Relaxed structures: amorphous SiO2/HfO2 with an oxide layer of 75% Y and 25% Be

Each slab has the added oxide between SiO2 below and HfO2 above. Learned potentials melted, quenched and relaxed it. DFT then relaxed only its middle, for up to 12 steps.

A slab (Be2Hf24O107Si24Y6), relaxed in r2SCAN:
163
Lattice="10.5 0 0 0 10.5 0 0 0 29" pbc="T T F"
O 4.816 9.271 5.326
O 5.303 1.534 5.452
O 2.946 6.941 5.549
O 7.318 10.379 5.537
O 1.127 8.597 5.64
O 5.71 4.229 5.753
Si 5.718 0.02 5.899
O 1.994 0.681 5.969
O 5.503 6.865 6.034
Si 4.252 7.87 6.042
O 0.053 6.23 6.116
Si 1.434 7.113 6.235
O 9.991 10.393 6.243
Si 5.011 2.874 6.334
O 3.381 3.003 6.3
O 7.854 5.862 6.252
O 0.699 2.908 6.409
Si 8.499 0.38 6.549
O 8.59 2.023 6.527
Si 6.28 5.552 6.54
Si 1.025 9.971 6.468
Si 2.096 2.129 6.725
Si 9.253 5.872 7.084
Si 9.8 2.844 7.256
O 5.594 0.103 7.523
O 3.852 8.416 7.508
O 9.397 4.352 7.622
O 5.571 2.79 7.878
O 1.685 7.072 7.854
O 1.512 9.627 7.998
O 8.112 10.235 7.992
O 6.005 5.307 8.141
O 2.183 1.842 8.33
O 9.069 6.907 8.347
Si 2.499 8.381 8.39
O 10.091 1.973 8.593
Si 6.66 10.375 8.704
Si 5.738 3.947 9.017
O 6.928 8.78 9.309
Si 2.864 2.841 9.448
O 4.085 3.942 9.447
Si 8.147 7.647 9.528
O 6.319 0.847 9.911
O 1.488 3.616 9.857
Si 0.126 2.687 10.014
O 2.741 8.501 9.958
O 6.557 3.417 10.306
O 3.304 1.608 10.368
O 7.372 6.538 10.448
O 9.418 8.177 10.464
O 9.566 3.726 10.716
Si 6.535 1.934 11.104
O 0.538 1.617 11.185
O 4.833 7.754 11.249
Si 3.434 8.517 11.426
Si 3.72 1.169 11.824
O 3.695 10.077 11.945
O 7.773 1.562 11.99
O 5.149 1.922 12.043
Si 9.445 7.642 11.993
O 9.801 6.025 12.088
Hf 6.414 7.071 12.123
Si 9.828 4.421 12.171
O 2.549 7.782 12.517
O 8.002 8.102 12.573
Si 1.011 2.129 12.682
O 0.743 3.774 12.732
O 2.684 1.992 12.848
O 10.465 8.313 13.068
O 8.741 3.911 13.298
O 6.5 5.401 13.358
Be 1.439 7.969 13.455
O 0.213 1.355 13.8
Y 8.616 0.933 13.899
Y 4.27 3.885 13.945
O 5.641 8.05 13.889
O 6.333 3.002 14.105
Si 7.405 4.234 14.134
O 5.609 0.22 14.655
Si 5.22 9.189 14.943
O 8.543 6.731 14.981
O 1.383 7.776 14.999
O 8.694 9.627 15.098
Hf 9.807 8.06 15.196
O 4.504 5.443 15.32
Y 6.425 6.599 15.498
O 3.678 9.107 15.457
O 4.109 2.82 15.722
O 7.554 4.542 15.708
Hf 5.953 1.852 15.839
O 7.867 1.478 15.853
Be 2.504 8.219 15.891
O 5.998 8.695 16.359
Y 7.897 9.983 17.187
Y 4.318 4.482 17.336
O 9.806 8.422 17.28
O 5.867 0.624 17.538
O 6.181 3.162 17.502
O 2.307 8.269 17.458
O 2.298 5.467 17.625
O 6.15 5.87 17.611
O 2.359 0.454 17.691
O 9.781 0.506 17.71
O 9.497 3.28 17.66
O 9.475 5.806 17.716
Y 4.186 9.697 17.703
Hf 7.806 4.402 17.877
Hf 0.565 4.567 18.086
Hf 0.776 9.694 18.121
O 4.103 2.884 18.938
O 7.612 8.213 18.866
Hf 2.547 6.94 19.135
Hf 9.379 7.214 19.138
O 4.331 8.106 19.106
Hf 9.46 1.822 19.171
Hf 6.007 1.852 19.188
O 0.975 2.94 19.151
Hf 2.584 1.688 19.269
Hf 6.016 6.998 19.267
O 7.726 3.046 19.431
O 7.749 0.545 19.54
O 0.72 8.191 19.477
O 4.217 5.687 19.621
O 0.744 0.433 19.748
O 4.277 0.433 19.691
O 0.714 5.686 19.691
O 7.768 5.725 19.66
O 2.498 1.614 21.311
O 5.994 1.61 21.313
O 9.499 1.609 21.317
O 2.501 6.864 21.319
O 5.996 6.86 21.322
O 9.495 6.859 21.322
O 2.493 4.337 21.514
O 5.995 4.336 21.513
O 9.499 4.333 21.512
O 2.494 9.588 21.517
O 5.997 9.583 21.512
O 9.496 9.584 21.508
Hf 0.745 0.2 21.798
Hf 4.247 0.198 21.799
Hf 7.745 0.199 21.798
Hf 0.746 5.448 21.806
Hf 7.748 5.449 21.804
Hf 4.245 5.45 21.807
Hf 2.495 2.861 22.899
Hf 5.994 2.862 22.897
Hf 9.496 2.863 22.899
Hf 2.495 8.114 22.903
Hf 5.997 8.111 22.904
Hf 9.496 8.116 22.901
O 0.753 1.567 23.271
O 4.247 1.567 23.271
O 7.739 1.571 23.269
O 0.744 4.008 23.332
O 4.242 4.008 23.327
O 7.747 4.01 23.324
O 0.752 6.82 23.275
O 4.246 6.817 23.281
O 7.748 6.819 23.277
O 0.742 9.261 23.326
O 4.247 9.257 23.325
O 7.747 9.261 23.325

A slab (Be2Hf24O107Si24Y6), relaxed in r2SCAN:
163
Lattice="10.5 0 0 0 10.5 0 0 0 29" pbc="T T F"
O 3.835 1.949 5.33
O 5.42 7.312 5.329
O 4.566 9.791 5.412
O 7.179 9.641 5.49
O 4.214 4.76 5.577
O 2.009 0.063 5.764
O 0.617 8.298 5.821
O 9.753 10.49 5.822
O 2.869 7.014 5.868
Si 5.799 8.831 5.895
Si 3.579 0.453 5.973
O 0.619 5.64 5.956
Si 4.319 6.324 6.072
O 7.817 1.751 6.179
Si 3.627 3.347 6.176
Si 8.202 0.136 6.302
Si 0.658 9.84 6.318
O 2.006 3.444 6.354
Si 1.352 7.005 6.416
O 9.778 3.491 6.464
Si 0.667 4.243 6.786
Si 8.435 2.931 7.164
O 5.976 8.555 7.488
O 3.978 0.544 7.551
O 4.425 3.103 7.572
O 7.401 4.099 7.687
O 4.625 6.351 7.675
O 0.725 9.852 7.927
O 8.092 10.269 7.897
O 1.272 7.04 8.05
Si 4.677 1.736 8.41
O 0.771 4.534 8.385
O 8.822 2.155 8.531
Si 5.634 7.336 8.501
O 6.238 1.427 8.734
Si 7.788 0.97 8.945
O 6.863 6.361 8.951
Si 6.918 4.723 9.144
Si 0.878 5.944 9.195
Si 1.185 9.664 9.443
O 2.494 8.699 9.48
O 5.427 4.378 9.743
O 3.894 1.89 9.804
O 5.012 7.918 9.844
O 9.987 6.467 9.871
O 1.686 0.521 10.173
O 7.886 3.98 10.261
O 10.432 9.054 10.253
O 1.937 5.862 10.437
Si 3.742 8.622 10.486
O 7.917 1.148 10.574
Si 3.139 0.898 10.821
Si 9.94 7.683 10.97
O 4.109 10.097 10.965
Si 7.668 2.647 11.245
Si 5.122 4.118 11.331
O 8.482 7.902 11.582
O 3.575 3.822 11.675
O 6.11 2.85 11.758
O 3.26 7.731 11.755
Si 2.018 6.605 11.903
O 0.571 7.323 12.11
O 2.95 1.431 12.302
O 5.616 5.348 12.26
O 8.51 2.817 12.598
Si 3.043 2.938 12.967
Si 7.78 7.813 13.065
O 6.135 7.948 13.052
O 2.608 5.954 13.233
O 1.585 3.188 13.549
Hf 4.524 6.735 13.533
O 8.198 6.349 13.662
Y 7.2 4.428 13.849
O 8.167 9.02 14.05
Y 10.173 2.441 14.068
O 4.24 2.958 14.053
O 9.371 4.203 14.795
O 4.091 8.283 14.837
O 5.27 5.649 14.906
O 9.993 0.518 15.143
Y 6.282 9.178 15.128
Y 9.278 6.121 15.703
O 0 8.282 15.653
O 6.289 0.753 15.868
Y 4.473 1.954 15.854
Y 2.317 8.825 15.921
O 7.194 4.661 16.043
O 7.061 7.333 16.044
O 2.829 0.455 16.07
Be 6.183 5.942 16.122
Si 9.814 9.727 16.059
O 8.393 9.592 16.947
O 0.367 5.56 17.428
O 0.396 10.053 17.381
O 3.186 2.739 17.532
O 8.35 2.456 17.695
O 5.823 2.583 17.655
O 5.787 6.011 17.729
O 5.879 9.388 17.72
Hf 7.127 0.804 17.786
O 0.703 2.559 17.782
Hf 1.999 0.938 17.87
O 8.387 6.027 17.852
Hf 7.299 4.208 18.02
O 2.839 6.282 18.049
Hf 7.207 7.753 18.029
O 2.817 9.096 18.014
Hf 1.95 4.397 18.084
Be 2.378 7.701 18.849
O 8.764 0.56 19.232
O 3.541 0.805 19.21
Hf 9.796 2.407 19.203
Hf 9.943 6.007 19.186
O 8.854 7.955 19.249
Hf 10.08 9.536 19.245
Hf 4.618 2.583 19.269
Hf 4.52 6.047 19.307
Hf 4.533 9.46 19.269
O 8.842 4.209 19.444
O 3.491 4.271 19.505
O 6.052 0.8 19.597
O 0.901 7.74 19.558
O 0.84 0.73 19.691
O 6.048 4.234 19.689
O 0.848 4.38 19.723
O 6.059 7.721 19.706
O 3.571 7.766 19.886
O 4.941 2.523 21.349
O 4.944 6.012 21.349
O 4.942 9.51 21.342
O 10.192 9.516 21.345
O 10.195 2.507 21.35
O 10.199 6.01 21.352
O 2.219 2.517 21.549
O 7.469 2.516 21.544
O 2.222 6.014 21.545
O 7.474 6.01 21.538
O 2.219 9.515 21.537
O 7.466 9.512 21.548
Hf 1.104 0.764 21.831
Hf 6.357 0.764 21.831
Hf 1.106 4.265 21.836
Hf 6.353 4.265 21.834
Hf 1.107 7.765 21.829
Hf 6.355 7.76 21.83
Hf 3.69 2.516 22.935
Hf 8.94 2.512 22.933
Hf 3.691 6.015 22.934
Hf 8.939 6.01 22.932
Hf 3.69 9.514 22.925
Hf 8.942 9.511 22.93
O 4.982 0.766 23.297
O 10.233 0.759 23.304
O 4.984 4.267 23.309
O 10.233 4.26 23.306
O 4.984 7.765 23.302
O 10.234 7.767 23.299
O 2.543 0.763 23.356
O 7.793 0.765 23.358
O 2.542 4.268 23.366
O 7.792 4.265 23.36
O 2.543 7.768 23.356
O 7.793 7.757 23.358

A slab (Be2Hf24O107Si24Y6), relaxed in r2SCAN:
163
Lattice="10.5 0 0 0 10.5 0 0 0 29" pbc="T T F"
O 3.696 0.195 5.385
O 1.957 2.213 5.423
O 0.95 10.071 5.472
O 6.264 9.827 5.585
Si 2.177 0.62 5.845
O 9.173 5.46 5.849
O 7.103 7.134 5.758
O 8.821 9.131 5.768
O 6.562 4.452 5.853
O 1.336 4.87 5.939
O 0.394 7.495 6.1
Si 5.102 0.3 6.241
O 3.919 3.954 6.197
Si 7.304 8.705 6.213
Si 2.313 3.588 6.289
Si 7.601 5.665 6.295
Si 10.387 9.056 6.256
O 5.554 1.892 6.361
Si 0.138 5.901 6.449
Si 5.445 3.518 6.655
O 2.238 0.575 7.453
O 4.855 10.169 7.726
O 2.057 3.175 7.836
O 6.982 8.707 7.826
O 10.259 9.547 7.798
O 7.612 5.646 7.918
O 0.058 5.784 8.064
O 5.776 3.847 8.245
Si 1.889 1.726 8.521
O 4.657 7.613 8.631
Si 5.565 8.991 8.591
O 0.335 1.472 8.917
Si 6.919 4.729 9.049
Si 10.296 10.442 9.127
O 2.79 5.91 9.223
Si 1.136 5.78 9.386
O 3.017 1.575 9.673
Si 4.301 6.471 9.708
O 8.832 0.428 9.835
O 5.704 5.64 9.762
O 0.638 7.122 10.123
O 5.892 9.458 10.071
O 0.795 4.481 10.305
O 7.656 4.154 10.38
O 0.376 9.697 10.379
Si 3.183 2.313 11.126
O 3.727 3.797 11.07
Si 0.912 8.351 11.114
Si 9.229 1.137 11.226
O 9.676 2.643 11.168
O 4.286 7.055 11.237
O 2.434 8.817 11.25
O 1.642 2.257 11.636
Si 0.569 3.474 11.572
Si 5.96 9.421 11.652
Si 7.301 4.165 12.014
O 6.56 0.385 12.052
O 4.099 1.455 12.21
O 6.974 8.235 12.203
O 6.257 2.959 12.369
O 6.502 5.56 12.356
Si 3.361 8.114 12.394
O 0.134 8.107 12.509
O 4.619 9.227 12.473
O 9.284 0.425 12.582
Y 4.049 5.147 12.677
O 2.461 6.701 12.731
Si 5.633 1.52 12.811
O 0.584 4.138 13.005
O 8.461 4.139 13.079
Si 6.602 6.947 13.233
Y 8.846 9.054 13.565
O 5.139 6.943 13.897
O 2.743 8.809 13.894
O 3.565 3.966 14.34
O 7.756 7.17 14.315
Hf 1.21 7.367 14.28
O 5.541 1.079 14.356
Hf 9.759 4.143 14.577
Y 3.151 0.269 14.721
O 10.34 6.065 14.796
O 1.118 0.851 14.866
O 10.336 8.74 15.1
O 7.986 10.29 15.22
Be 6.422 0.035 15.297
O 2.703 6.344 15.351
O 9.194 2.455 15.556
Si 3.015 4.746 15.635
Hf 10.015 0.583 15.862
O 5.315 9.594 15.987
Y 4.882 7.276 16.114
O 1.625 4.058 16.155
O 8.608 4.831 16.181
Y 8.886 6.997 16.325
O 4.306 4.873 16.683
O 2.892 10.117 16.812
Be 4.405 9.928 17.211
O 6.743 7.056 17.288
O 6.755 2.198 17.465
O 0.019 10.026 17.491
O 10.403 1.997 17.616
Hf 8.557 3.292 17.559
O 0.255 7.295 17.587
O 3.4 7.703 17.699
O 3.35 2.553 17.849
Hf 1.627 8.88 17.952
Hf 1.389 3.464 18.081
Hf 5.268 3.545 18.087
O 10.079 4.482 18.445
O 7.146 4.5 18.458
O 4.814 10.425 18.595
O 1.969 5.147 19.018
Y 6.884 0.728 19.227
Hf 6.762 6.352 19.188
Hf 10.217 0.735 19.303
Hf 3.345 1.118 19.297
O 4.928 5.116 19.297
Hf 0.075 6.237 19.267
Hf 3.488 6.5 19.324
O 8.671 10.096 19.389
O 1.745 10.29 19.382
O 8.676 6.957 19.549
O 8.698 2.248 19.589
O 1.591 2.333 19.777
O 5.107 2.322 19.758
O 1.661 7.632 19.75
O 5.208 7.597 19.798
O 3.401 1.144 21.402
O 6.906 1.144 21.402
O 10.404 1.143 21.404
O 3.408 6.394 21.402
O 6.91 6.394 21.399
O 10.406 6.393 21.401
O 3.409 3.671 21.602
O 6.911 3.672 21.599
O 10.409 3.672 21.601
O 3.408 8.923 21.597
O 6.907 8.922 21.594
O 10.409 8.921 21.597
Hf 1.658 2.56 21.888
Hf 5.161 2.561 21.887
Hf 8.659 2.559 21.889
Hf 1.659 7.81 21.884
Hf 5.157 7.81 21.882
Hf 8.658 7.81 21.882
Hf 3.41 5.145 22.989
Hf 6.911 5.149 22.987
Hf 10.409 5.145 22.989
Hf 3.407 10.397 22.987
Hf 6.907 10.394 22.986
Hf 10.406 10.396 22.987
O 1.655 1.191 23.361
O 5.155 1.192 23.359
O 8.656 1.192 23.363
O 1.658 3.999 23.416
O 5.162 4.002 23.413
O 8.659 4.003 23.413
O 1.659 6.441 23.357
O 5.161 6.442 23.356
O 8.658 6.445 23.36
O 5.158 9.25 23.41
O 1.657 9.25 23.409
O 8.655 9.251 23.406

A slab (Be2Hf24O107Si24Y6), relaxed in r2SCAN:
163
Lattice="10.5 0 0 0 10.5 0 0 0 29" pbc="T T F"
O 8.274 3.358 5.279
O 6.327 1.685 5.36
O 5.627 4.313 5.594
O 10.084 5.055 5.688
O 4.597 10.316 5.72
O 1.891 0.118 5.819
Si 6.782 3.162 5.85
O 0.167 2.249 5.993
Si 9.652 3.538 6.134
O 1.067 7.062 6.141
O 9.786 10.264 6.12
O 9.02 7.674 6.16
O 7.184 9.766 6.222
Si 5.993 0.391 6.288
O 3.303 5.57 6.435
O 3.271 8.268 6.36
Si 3.222 9.884 6.44
Si 0.534 0.724 6.522
Si 10.114 6.482 6.498
Si 8.67 9.215 6.65
Si 4.653 4.762 6.859
Si 2.508 6.942 6.852
O 6.888 3.154 7.479
O 4.352 3.371 7.696
O 9.363 3.619 7.718
O 5.704 0.952 7.811
O 5.41 5.811 7.825
O 3.261 10.345 7.992
O 9.987 6.098 8.09
O 0.81 0.624 8.152
Si 5.638 2.513 8.285
O 8.748 9.251 8.272
O 2.224 7.022 8.445
Si 9.175 4.836 8.756
O 6.569 7.898 8.77
Si 2.168 0.381 9.041
O 7.698 5.417 9.02
Si 6.348 6.304 9.025
Si 7.803 8.741 9.509
Si 1.926 7.856 9.809
O 1.664 9.456 9.768
O 5.367 2.503 9.889
O 2.885 1.401 10.049
O 9.884 4.581 10.223
O 7.431 10.175 10.212
O 5.494 6.116 10.335
O 0.72 7.009 10.524
O 8.379 7.72 10.618
O 3.209 7.695 10.775
Si 4.304 1.658 10.871
O 5.111 0.272 11.228
Si 0.286 5.617 11.197
Si 6.721 0.194 11.567
O 1.585 4.753 11.686
Be 8.277 6.641 11.653
Si 5.51 6.144 11.932
O 7.121 1.662 12.231
O 4.329 5.039 12.199
O 3.951 2.306 12.29
O 7.067 5.911 12.311
O 9.631 5.937 12.338
Si 3.346 7.804 12.371
Y 8.67 3.451 12.611
O 4.932 7.522 12.62
Si 2.798 5.07 12.738
O 6.999 9.512 12.656
O 2.577 9.083 12.972
O 10.461 2.807 13.071
O 2.506 6.622 13.122
Y 5.42 2.081 13.935
O 2.786 4.242 14.132
Y 1.638 2.207 14.233
Si 7.181 9.643 14.265
Si 1.764 9.02 14.41
O 1.244 0.04 14.534
O 5.434 4.269 14.536
O 8.172 4.614 14.456
O 8.335 0.212 14.554
Y 9.187 6.639 14.751
O 0.432 8.135 14.78
O 5.765 10.319 14.782
Be 4.05 4.886 14.953
O 7.597 8.213 14.977
O 3.744 1.6 15.178
Si 6.84 4.397 15.408
O 3.023 8.759 15.462
O 6.928 2.801 15.843
Y 9.915 10.469 15.831
O 3.884 6.046 15.874
O 0.333 2.015 15.973
Hf 4.174 10.367 16.078
O 6.728 5.628 16.415
O 9.234 6.533 16.922
Hf 3.315 7.3 17.169
Y 7.155 7.595 17.294
O 2.694 0.556 17.393
O 5.036 8.76 17.371
O 5.32 0.928 17.512
O 8.786 1.129 17.529
O 1.601 6.183 17.544
O 9.091 9.034 17.513
O 8.812 3.672 17.718
O 1.717 8.703 17.688
Hf 10.474 2.468 17.843
O 1.922 3.351 17.791
O 5.292 3.501 17.837
Hf 7.099 2.345 17.881
Hf 0.099 7.56 18.046
Hf 3.664 2.267 18.146
O 3.859 6.144 18.791
O 0.284 0.838 18.999
O 7.091 6.137 19.034
Hf 1.841 4.915 19.121
Hf 2.002 10.116 19.14
Hf 8.829 10.254 19.138
Hf 5.405 4.961 19.21
Hf 8.781 5.014 19.202
Hf 5.363 10.064 19.17
O 7.063 0.895 19.344
O 10.463 6.152 19.455
O 7.104 8.89 19.455
O 3.687 0.981 19.632
O 7.142 3.616 19.639
O 0.126 3.67 19.609
O 3.642 8.905 19.65
O 3.578 3.73 19.689
O 0.057 8.89 19.668
O 1.861 4.791 21.285
O 5.363 4.795 21.287
O 8.854 4.795 21.287
O 1.861 10.04 21.28
O 5.362 10.043 21.282
O 8.853 10.044 21.282
O 1.865 2.264 21.476
O 5.366 2.267 21.482
O 8.864 2.268 21.48
O 1.864 7.514 21.478
O 5.364 7.516 21.482
O 8.863 7.517 21.48
Hf 0.115 3.38 21.768
Hf 3.615 3.38 21.767
Hf 7.114 3.385 21.771
Hf 0.114 8.628 21.764
Hf 3.616 8.629 21.765
Hf 7.113 8.634 21.768
Hf 1.864 0.792 22.863
Hf 5.365 0.794 22.867
Hf 8.863 0.795 22.866
Hf 1.864 6.043 22.868
Hf 5.365 6.044 22.872
Hf 8.863 6.045 22.871
O 0.113 4.749 23.239
O 3.614 4.749 23.241
O 7.112 4.751 23.249
O 0.112 9.999 23.233
O 3.613 9.998 23.236
O 7.112 10 23.244
O 0.116 1.94 23.293
O 3.614 1.939 23.294
O 7.115 1.942 23.294
O 0.115 7.191 23.294
O 3.613 7.191 23.295
O 7.115 7.193 23.296

A slab (Be2Hf24O107Si24Y6), relaxed in r2SCAN:
163
Lattice="10.5 0 0 0 10.5 0 0 0 29" pbc="T T F"
O 10.432 10.447 5.115
O 2.629 0.649 5.216
O 0.204 5.222 5.213
O 7.85 9.579 5.238
O 2.8 4.302 5.333
O 0.784 2.546 5.393
O 5.471 4.987 5.445
O 8.093 5.905 5.404
O 6.049 7.687 5.597
O 9.876 7.841 5.566
O 5.212 10.276 5.612
Si 1.084 0.961 5.697
Si 1.238 4.073 5.794
Si 9.383 9.387 5.808
O 4.524 2.376 5.928
Si 6.55 6.152 5.911
Si 9.622 6.257 5.913
Si 4.257 4.004 6.028
Si 6.425 9.243 5.996
Si 4.026 0.804 6.084
O 1.032 0.646 7.284
O 1.184 4.244 7.406
O 9.28 9.691 7.413
O 6.723 6.075 7.505
O 9.85 6.064 7.532
O 3.598 0.367 7.618
O 4.113 4.438 7.585
O 6.734 9.429 7.598
Si 2.177 0.593 8.406
Si 0.467 5.274 8.426
Si 8.024 10.09 8.362
O 7.815 1.216 8.452
O 5.628 2.714 8.732
Si 4.839 4.093 8.998
Si 6.401 6.635 9.013
O 1.599 6.08 9.248
O 2.268 1.942 9.306
O 1.939 9.908 9.437
Si 6.604 1.642 9.495
O 5.502 7.97 9.454
O 10.098 4.407 9.562
O 5.658 5.336 9.629
O 7.89 6.832 9.553
O 5.833 0.195 9.789
O 8.31 9.402 9.804
O 10.382 7.802 9.866
O 3.879 3.786 10.271
Si 8.816 7.915 10.284
Si 1.145 7.021 10.49
Si 5.495 9.265 10.494
Si 2.679 2.764 10.639
O 6.95 2.292 10.893
Si 10.334 3.584 10.95
Si 2.385 9.58 10.943
O 2.326 7.979 10.976
O 9.983 2.007 11.143
O 1.454 3.654 11.16
O 4 9.697 11.214
O 8.794 7.588 11.818
O 6.252 8.85 11.846
O 3.282 1.894 11.858
O 0.896 6.258 11.887
O 1.419 10.312 12.034
O 9.616 4.293 12.267
Y 5.45 2.492 12.395
Hf 10.335 0.9 12.771
O 8.619 0.139 13.335
Si 1.132 6.67 13.434
Y 4.814 8.972 13.472
Y 8.573 8.453 13.612
O 0.557 2.663 13.688
Si 10.263 4.091 13.741
O 5.295 0.725 13.765
O 7.153 2.688 13.83
O 0.256 7.99 13.87
Y 2.689 1.724 14.03
O 2.554 7.18 14.013
O 4.276 3.374 14.051
O 0.713 5.3 14.208
O 6.829 5.435 14.39
O 0.657 0.363 14.681
O 6.726 9.13 14.722
O 3.185 9.982 14.675
Hf 7.102 0.697 14.82
Si 7.452 3.993 14.752
O 9.103 4.018 14.923
O 4.73 7.407 15.094
Hf 1.463 9.002 15.27
Be 3.318 6.676 15.466
O 8.632 7.186 15.487
Hf 6.537 6.99 15.733
O 8.7 1.251 15.863
Hf 4.652 3.617 15.984
Be 10.086 0.497 16.091
O 3.349 2.036 16.097
O 6.81 3.588 16.191
O 3.493 5.175 16.18
O 9.905 9.338 16.217
Hf 4.089 0.099 16.502
O 2.258 7.517 16.502
O 5.966 0.896 16.668
Si 8.976 8.111 16.814
O 2.143 10.029 17.003
Y 9.196 2.976 17.21
O 7.407 8.346 17.277
O 0.214 1.361 17.351
O 6.065 6.039 17.35
O 4.512 8.969 17.622
O 0.566 4.471 17.666
O 9.836 7.412 17.953
O 4.846 3.591 18.149
O 8.516 4.751 18.265
O 3.87 0.93 18.398
Y 2.84 4.822 18.351
Hf 2.666 8.184 18.36
Hf 1.793 1.058 18.509
Hf 5.822 1.327 18.809
Hf 6.555 4.62 18.823
Hf 10.176 5.676 18.843
Hf 5.891 7.919 18.756
O 7.277 2.639 18.886
O 4.116 6.844 18.872
O 1.623 6.538 19.187
O 2.048 2.91 19.277
O 6.6 10.045 19.282
O 1.718 9.77 19.387
O 7.209 6.539 19.542
O 5.624 4.813 20.805
O 0.242 4.914 20.784
O 5.544 8.254 20.766
O 0.404 1.191 20.977
O 0.365 8.113 21.049
O 2.845 8.233 21.026
O 5.657 1.268 21.083
O 2.923 4.771 21.085
O 2.862 1.115 21.171
Hf 2.022 2.979 21.312
Hf 1.816 6.434 21.331
Hf 6.849 9.928 21.318
O 8.117 4.472 21.375
Hf 1.734 9.93 21.395
Hf 7.058 6.298 21.502
O 8.093 8.324 21.546
O 8.168 0.84 21.971
Hf 4.332 8.206 22.44
Hf 6.97 2.777 22.461
Hf 9.696 4.657 22.559
Hf 4.452 4.907 22.594
Hf 9.755 7.999 22.596
Hf 4.384 1.02 22.692
Hf 9.929 1.32 22.692
O 0.693 2.983 22.838
O 3.609 2.984 22.763
O 0.502 6.409 22.9
O 3.189 6.524 22.929
O 5.681 6.736 22.876
O 5.628 9.743 22.888
O 8.562 6.349 23.019
O 0.101 9.894 23.044
O 3.078 9.867 23.001
O 8.78 2.929 23.4
O 6.141 4.263 23.38
O 5.91 1.71 23.7

A slab (Be2Hf24O107Si24Y6), relaxed in r2SCAN:
163
Lattice="10.5 0 0 0 10.5 0 0 0 29" pbc="T T F"
O 8.019 7.15 5.417
O 6.321 9.27 5.522
O 5.318 6.712 5.669
O 4.869 4.063 5.81
O 8.17 0.663 5.872
O 5.598 1.404 6.044
Si 6.573 7.713 5.995
O 0.346 6.641 6.064
O 3.066 2.214 6.222
Si 6.651 0.181 6.309
O 2.818 5.676 6.315
Si 4.449 5.534 6.409
O 0.367 1.914 6.46
Si 4.62 2.615 6.542
Si 9.285 6.987 6.455
O 8.524 3.012 6.641
Si 9.27 1.555 6.737
O 1.88 10.378 6.787
Si 1.857 1.486 7.019
Si 1.638 6.504 7.066
O 9.398 8.479 7.108
O 8.886 5.684 7.338
O 2.342 7.92 7.386
O 6.735 7.722 7.615
Si 8.494 4.187 7.754
O 6.513 10.289 7.907
O 4.791 5.529 8.005
Si 1.972 9.331 8.021
O 9.37 0.597 8.06
O 4.869 2.918 8.143
Si 9.541 9.507 8.364
O 7.057 4.287 8.454
O 1.124 5.967 8.532
O 2.27 1.735 8.607
Si 6.81 8.898 8.725
O 9.59 3.572 8.782
Si 5.484 4.293 8.799
O 0.569 9.319 8.857
O 3.149 9.835 9.013
O 8.337 9.066 9.34
Si 3.045 0.815 9.72
O 5.885 8.603 10.008
Si 1.159 6.001 10.129
O 4.437 1.445 10.241
O 5.052 4.121 10.335
Si 9.994 3.486 10.366
O 2.753 6.046 10.451
O 0.631 4.572 10.672
O 0.345 7.211 10.746
O 0.075 2.045 10.805
O 2.17 0.621 11.077
Si 5.05 2.672 11.094
O 8.762 3.757 11.372
O 6.581 2.435 11.479
Si 5.998 8.014 11.541
O 5.01 6.708 11.729
Si 3.417 6.523 11.827
O 7.411 7.354 11.845
Si 1.049 1.466 11.972
Y 0.988 8.805 11.956
Si 7.592 3.327 12.393
O 2.828 7.895 12.362
O 4.252 2.841 12.481
O 5.508 9.194 12.561
O 1.686 2.765 12.814
O 0.446 0.299 12.856
O 3.234 5.24 12.889
Be 7.702 6.301 12.881
O 7.221 4.759 13.133
Si 3.048 3.618 13.204
O 7.851 2.34 13.666
O 0.652 7.564 13.78
O 8.607 6.89 14.016
Si 5.335 9.26 14.209
Si 10.123 6.504 14.444
O 10.252 4.885 14.519
Be 7.097 1.326 14.652
O 3.824 9.499 14.744
O 6.588 10.325 14.686
O 3.167 3.661 14.801
O 5.952 7.842 14.772
Y 4.792 5.939 14.918
Y 8.144 3.908 15.379
Y 1.862 8.57 15.526
Y 8.283 8.71 15.491
Y 1.146 3.587 15.679
O 3.019 6.678 15.848
O 10.168 9.847 15.787
O 6.622 5.434 15.936
O 7.009 2.062 16.008
O 9.83 2.376 16.039
O 10.174 7.035 15.972
Hf 10.256 0.77 17.178
O 1.572 2.175 17.379
O 8.191 7.616 17.445
O 1.706 10.117 17.39
O 1.233 4.9 17.499
O 8.571 4.912 17.549
O 8.22 10.411 17.454
O 4.719 2.258 17.582
O 4.697 4.975 17.573
O 4.955 7.441 17.605
O 4.842 10.243 17.611
Hf 6.431 1.066 17.655
O 1.391 7.511 17.697
Hf 6.585 6.244 17.814
Hf 3.155 6.384 17.901
Hf 10.107 6.403 17.894
Hf 3.169 1.04 18.009
O 10.008 2.528 18.907
O 6.817 2.575 18.94
Hf 1.307 3.589 19.091
Hf 4.812 3.675 19.056
Hf 4.955 8.87 19.122
Hf 1.363 8.963 19.12
Hf 8.313 9.04 19.073
Hf 8.469 3.719 19.176
O 10.01 7.823 19.311
O 10.198 10.333 19.304
O 3.056 2.525 19.431
O 3.176 7.838 19.363
O 6.683 7.808 19.395
O 3.035 5.045 19.532
O 6.59 5.053 19.5
O 6.618 10.37 19.534
O 10.165 5.068 19.596
O 3.07 10.337 19.607
O 1.363 3.949 21.215
O 4.858 3.951 21.218
O 8.368 3.953 21.217
O 1.358 9.201 21.21
O 4.868 9.202 21.211
O 8.363 9.203 21.21
O 1.367 1.229 21.398
O 4.861 1.23 21.404
O 8.364 1.229 21.404
O 1.364 6.475 21.408
O 4.863 6.477 21.406
O 8.361 6.478 21.406
Hf 3.113 0.111 21.689
Hf 6.613 0.112 21.692
Hf 10.115 0.11 21.691
Hf 3.113 5.358 21.7
Hf 6.612 5.361 21.697
Hf 10.112 5.359 21.7
Hf 1.365 2.693 22.796
Hf 4.862 2.694 22.799
Hf 8.366 2.694 22.797
Hf 1.363 7.945 22.795
Hf 4.864 7.946 22.794
Hf 8.363 7.949 22.795
O 3.113 1.541 23.224
O 6.613 1.547 23.22
O 10.117 1.544 23.217
O 3.109 3.985 23.174
O 6.613 3.988 23.168
O 10.117 3.987 23.175
O 3.115 6.795 23.226
O 6.611 6.798 23.224
O 10.111 6.797 23.223
O 3.111 9.235 23.157
O 6.615 9.241 23.166
O 10.112 9.239 23.165
